Relaxed structures: Fddd TiGe2(010) on R-3m Ba3As2O8(0001)

4 cells of TiGe2(010) on 3 of Ba3As2O8(0001), with [10-1] along [10-10]; the film is strained by −0.7% and −1.3% in the plane and +0.8% along its normal. The learned potential PET-MAD placed the film on the substrate, for up to three pairs of terminations. DFT then relaxed up to 6 Å on each side of the interface, with the rest of the substrate held and the rest of the film rigid, and the same atoms of each slab alone.

The interface (18 As, 27 Ba, 48 Ge, 72 O and 24 Ti atoms), relaxed in r2SCAN+rVV10:
189
Lattice="0 9.9625 0 -8.6278 -4.9813 0 0 0 48" pbc="T T F"
Ba -5.747 -0.002 7.034
Ba -8.623 4.979 7.034
Ba -2.872 4.979 7.034
O -7.117 -2.513 7.471
O -2.89 0.076 7.461
O -7.248 2.444 7.469
O -1.496 2.444 7.469
O -4.241 2.469 7.471
O -5.766 5.057 7.461
O -0.015 5.057 7.461
O -4.372 7.425 7.469
O -1.365 7.45 7.471
As -2.875 1.66 8.062
As -5.751 6.641 8.062
As 0.001 6.641 8.062
Ba -8.626 -1.656 9.548
Ba -2.874 -1.656 9.548
O -5.752 -0.003 9.49
Ba -5.75 3.325 9.548
O -2.876 4.978 9.49
O 0 9.959 9.49
O -2.876 1.651 9.758
O -5.752 6.632 9.758
O 0 6.632 9.758
As -5.752 0 11.183
As 0 0 11.183
As -2.876 4.981 11.183
O -7.14 -0.802 11.739
O -4.364 -0.801 11.739
O -1.388 -0.801 11.739
O -5.752 1.603 11.739
O 0 1.603 11.739
O -7.24 4.18 11.739
O -4.264 4.18 11.739
O -1.488 4.18 11.739
O -2.876 6.584 11.739
Ba -5.752 -3.321 12.307
Ba -2.876 1.66 12.307
Ba 0 6.642 12.307
Ba -2.876 -1.66 13.954
Ba -5.752 3.321 13.954
Ba 0 3.321 13.954
O -7.24 -4.18 14.522
O -5.752 -1.603 14.522
O -7.14 0.801 14.522
O -4.364 0.802 14.522
O -1.388 0.801 14.522
O -2.876 3.378 14.522
O -4.264 5.783 14.522
O -1.488 5.783 14.522
O 0 8.36 14.522
As -5.752 0 15.102
As 0 0 15.102
As -2.876 4.981 15.102
O -2.876 -1.66 16.533
O -5.752 3.321 16.533
O 0 3.321 16.533
Ba -5.752 -3.321 16.664
Ba -2.876 1.66 16.664
Ba 0 6.642 16.664
O -5.752 0 16.796
O 0 0 16.796
O -2.876 4.981 16.796
As -2.876 -1.66 18.227
As -5.752 3.321 18.227
As 0 3.321 18.227
O -7.24 -2.462 18.807
O -4.264 -2.462 18.807
O -2.876 -0.057 18.807
O -7.14 2.519 18.807
O -4.364 2.519 18.807
O -1.388 2.519 18.807
O -5.752 4.924 18.807
O 0 4.924 18.807
O -1.488 7.501 18.807
Ba -5.752 0 19.375
Ba 0 0 19.375
Ba -2.876 4.981 19.375
Ba -5.752 -3.321 21.022
Ba -2.876 1.66 21.022
Ba 0 6.642 21.022
O -7.24 -0.858 21.592
O -4.269 -0.869 21.578
O -1.504 -0.853 21.574
O -5.766 1.727 21.563
O -0.004 1.716 21.588
O -7.135 4.13 21.57
O -4.364 4.111 21.576
O -1.389 4.122 21.572
O -2.869 6.705 21.572
As -2.881 -1.661 22.136
As -5.756 3.323 22.129
As -0.003 3.321 22.125
O -3.042 1.567 23.628
O -5.616 6.548 23.591
O -0.014 6.814 23.625
Ba -5.69 0.071 23.783
O -5.764 3.31 23.817
O -0.025 3.329 23.808
Ba -2.912 5.01 23.764
O -2.878 8.296 23.825
Ba -0.021 9.876 23.784
As -2.901 1.643 25.319
As -5.745 6.635 25.275
As 0 6.67 25.317
O -7.142 -4.105 25.819
O -5.756 -1.726 25.807
O -7.255 0.858 25.838
O -1.494 0.87 25.837
O -2.874 3.257 25.834
O -1.383 5.844 25.842
O -4.244 0.881 26.033
O -4.401 5.859 25.981
O -0.012 8.217 26.021
Ba -0.008 3.326 26.236
Ba -5.71 3.384 26.286
Ba -2.919 8.236 26.297
Ge -2.174 4.659 28.935
Ge -6.545 -2.862 28.996
Ge -2.1 -0.138 29.133
Ge -6.61 1.961 29.147
Ti -4.379 0.856 29.714
Ti -4.374 5.838 29.709
Ti -0.066 8.325 29.743
Ti -0.074 3.342 29.853
Ge -4.323 3.346 30.147
Ge -4.336 -1.626 30.165
Ge -8.591 -4.123 30.294
Ge -0.095 5.824 30.28
Ge -6.513 -0.415 30.913
Ge -2.214 2.072 30.925
Ge -6.482 4.548 30.902
Ge -2.23 7.071 30.911
Ti -6.524 -2.894 31.842
Ti -2.215 4.575 31.822
Ti -2.217 -0.419 31.87
Ti -6.528 2.093 31.874
Ge -4.37 0.844 32.492
Ge -4.367 5.823 32.494
Ge -0.055 8.315 32.508
Ge -0.054 3.337 32.563
Ge -4.374 -1.651 33.195
Ge -0.052 0.836 33.199
Ge -4.359 3.332 33.196
Ge -0.055 5.829 33.201
Ti -6.527 -0.4 33.839
Ti -2.208 2.082 33.843
Ti -6.523 4.575 33.832
Ti -2.211 7.072 33.837
Ge -6.524 -2.895 34.643
Ge -2.21 -0.404 34.643
Ge -6.524 2.087 34.643
Ge -2.21 4.577 34.643
Ge -4.366 0.841 35.381
Ge -0.052 3.331 35.381
Ge -4.366 5.822 35.381
Ge -0.052 8.312 35.381
Ti -4.368 -1.648 36.11
Ti -0.054 0.843 36.11
Ti -4.368 3.333 36.11
Ti -0.054 5.824 36.11
Ge -6.524 -0.401 36.833
Ge -2.21 2.09 36.833
Ge -6.524 4.58 36.833
Ge -2.21 7.071 36.833
Ge -6.524 -2.891 37.498
Ge -2.21 -0.4 37.498
Ge -6.524 2.091 37.498
Ge -2.21 4.581 37.498
Ti -4.368 0.844 38.17
Ti -0.054 3.335 38.17
Ti -4.368 5.826 38.17
Ti -0.054 8.316 38.17
Ge -4.37 -1.647 39.105
Ge -0.056 0.844 39.105
Ge -4.37 3.334 39.105
Ge -0.056 5.825 39.105
Ge -6.529 -0.408 39.733
Ge -2.215 2.083 39.733
Ge -6.529 4.574 39.733
Ge -2.215 7.064 39.733
Ti -6.518 -2.899 40.236
Ti -2.205 -0.409 40.236
Ti -6.518 2.082 40.236
Ti -2.205 4.572 40.236
Ge -4.368 0.821 40.973
Ge -0.054 3.312 40.973
Ge -4.368 5.802 40.973
Ge -0.054 8.293 40.973

The strained slab of Fddd TiGe2(010) alone (48 Ge and 24 Ti atoms), relaxed in r2SCAN+rVV10:
72
Lattice="0 9.9625 0 -8.6278 -4.9813 0 0 0 25.6" pbc="T T F"
Ge -6.573 -2.888 6.809
Ge -2.256 -0.408 6.809
Ge -6.571 2.08 6.81
Ge -2.26 4.583 6.81
Ti -4.387 0.899 7.568
Ti -0.079 3.392 7.568
Ti -4.393 5.882 7.568
Ti -0.073 8.371 7.568
Ge -4.437 -1.59 8.021
Ge -0.123 0.901 8.014
Ge -4.438 3.391 8.014
Ge -0.124 5.882 8.022
Ge -6.571 -0.317 8.692
Ge -2.257 2.173 8.696
Ge -6.572 4.664 8.698
Ge -2.258 7.155 8.693
Ti -6.562 -2.817 9.628
Ti -2.249 -0.325 9.628
Ti -6.563 2.166 9.629
Ti -2.248 4.655 9.628
Ge -4.409 0.914 10.312
Ge -0.094 3.404 10.312
Ge -4.408 5.894 10.312
Ge -0.095 8.386 10.312
Ge -4.41 -1.575 10.982
Ge -0.096 0.916 10.982
Ge -4.409 3.407 10.982
Ge -0.096 5.897 10.981
Ti -6.566 -0.328 11.622
Ti -2.252 2.163 11.623
Ti -6.566 4.653 11.623
Ti -2.252 7.144 11.622
Ge -6.567 -2.819 12.433
Ge -2.253 -0.328 12.433
Ge -6.567 2.163 12.433
Ge -2.253 4.653 12.433
Ge -4.409 0.917 13.171
Ge -0.095 3.407 13.171
Ge -4.409 5.898 13.171
Ge -0.095 8.388 13.171
Ti -4.411 -1.572 13.9
Ti -0.097 0.919 13.9
Ti -4.411 3.409 13.9
Ti -0.097 5.9 13.9
Ge -6.566 -0.325 14.623
Ge -2.253 2.166 14.623
Ge -6.566 4.656 14.623
Ge -2.253 7.147 14.623
Ge -6.567 -2.815 15.288
Ge -2.253 -0.324 15.288
Ge -6.567 2.167 15.288
Ge -2.253 4.657 15.288
Ti -4.41 0.92 15.96
Ti -0.096 3.411 15.96
Ti -4.41 5.902 15.96
Ti -0.096 8.392 15.96
Ge -4.412 -1.571 16.895
Ge -0.098 0.92 16.895
Ge -4.412 3.41 16.895
Ge -0.098 5.901 16.895
Ge -6.571 -0.332 17.523
Ge -2.257 2.159 17.523
Ge -6.571 4.65 17.523
Ge -2.257 7.14 17.523
Ti -6.561 -2.823 18.026
Ti -2.247 -0.333 18.026
Ti -6.561 2.158 18.026
Ti -2.247 4.649 18.026
Ge -4.41 0.897 18.763
Ge -0.097 3.388 18.763
Ge -4.41 5.878 18.763
Ge -0.097 8.369 18.763
